Relaxed structures from a DFT study of a free-standing (100) film of 8 cation layers cut from polar orthorhombic (Pmn21) HfO2; indexed on a 3.4 × 5.1 × 3.8 Å cell, bare

They can include metastable forms, forms that only their symmetry keeps from distorting, and reference structures, such as a clean host or a free molecule. Many lattices were held, and may come from another functional. Learned potentials proposed many of the starting structures, and made any amorphous part.

A film (16 Hf and 32 O atoms), relaxed in r2SCAN+rVV10:
48
Lattice="5.1313 0 0 0 7.5745 0 0 0 26" pbc="T T F"
O 4.902 1.222 7.028
O 2.297 2.021 7.011
O 4.902 5.009 7.028
O 2.297 5.808 7.011
Hf 1.436 0.128 7.25
Hf 1.436 3.915 7.25
Hf 3.868 1.968 8.587
Hf 3.868 5.755 8.587
O 2.878 0.102 8.743
O 2.878 3.89 8.743
O 0.411 3.245 8.811
O 0.411 7.032 8.811
O 4.787 1.371 10.401
O 4.787 5.158 10.401
Hf 1.381 0.12 10.525
O 2.309 1.987 10.458
Hf 1.381 3.908 10.525
O 2.308 5.774 10.458
Hf 3.798 1.995 12.092
Hf 3.798 5.782 12.092
O 2.856 0.083 12.161
O 0.356 3.29 12.169
O 2.856 3.871 12.161
O 0.356 7.077 12.169
O 4.789 1.396 13.831
O 2.289 1.977 13.84
O 4.789 5.184 13.831
O 2.289 5.765 13.84
Hf 1.348 0.102 13.908
Hf 1.348 3.89 13.908
O 2.836 0.094 15.543
Hf 3.765 2.014 15.475
O 2.836 3.881 15.543
Hf 3.765 5.801 15.475
O 0.358 3.265 15.599
O 0.358 7.053 15.599
O 4.734 1.352 17.189
O 4.734 5.139 17.189
O 2.266 1.997 17.259
O 2.266 5.784 17.259
Hf 1.279 0.076 17.413
Hf 1.279 3.863 17.413
Hf 3.71 2.022 18.751
Hf 3.71 5.81 18.751
O 2.847 0.128 18.989
O 0.242 3.118 18.971
O 2.847 3.915 18.989
O 0.242 6.905 18.971

A film (16 Hf and 32 O atoms), relaxed in r2SCAN+rVV10:
48
Lattice="5.1313 0 0 0 7.5745 0 0 0 26.3" pbc="T T F"
O 2.931 5.327 6.995
O 0.75 1.256 7.071
O 3.212 2.21 7.237
O 0.481 5.394 7.215
Hf 1.679 7.046 7.389
Hf 1.873 3.64 7.505
Hf 4.507 1.495 8.551
O 3.232 7.332 8.618
Hf 4.231 5.464 8.711
O 0.337 3.375 8.883
O 0.58 7.175 9.03
O 2.809 4.014 9.187
O 4.706 1.337 10.628
O 4.804 5.249 10.677
O 2.152 1.915 10.826
Hf 1.359 3.896 10.8
O 2.2 5.801 10.915
Hf 1.29 0.078 10.956
Hf 3.721 1.987 12.342
O 0.261 3.312 12.423
O 2.786 3.851 12.426
Hf 3.701 5.775 12.395
O 2.774 0.088 12.535
O 0.211 7.141 12.541
O 4.717 1.471 14.136
O 4.673 5.163 14.14
O 2.174 5.756 14.139
O 2.203 2.001 14.151
Hf 1.23 3.88 14.203
Hf 1.264 0.134 14.255
O 2.746 0.106 15.843
Hf 3.67 2.038 15.774
Hf 3.659 5.803 15.781
O 0.257 3.293 15.918
O 2.727 3.895 15.864
O 0.254 7.067 15.909
O 4.625 1.364 17.496
O 4.633 5.167 17.505
O 2.155 2.006 17.573
O 2.161 5.805 17.572
Hf 1.167 0.09 17.74
Hf 1.178 3.88 17.723
Hf 3.604 2.035 19.058
Hf 3.603 5.826 19.064
O 2.737 0.142 19.305
O 0.135 3.133 19.276
O 2.744 3.931 19.299
O 0.131 6.932 19.297
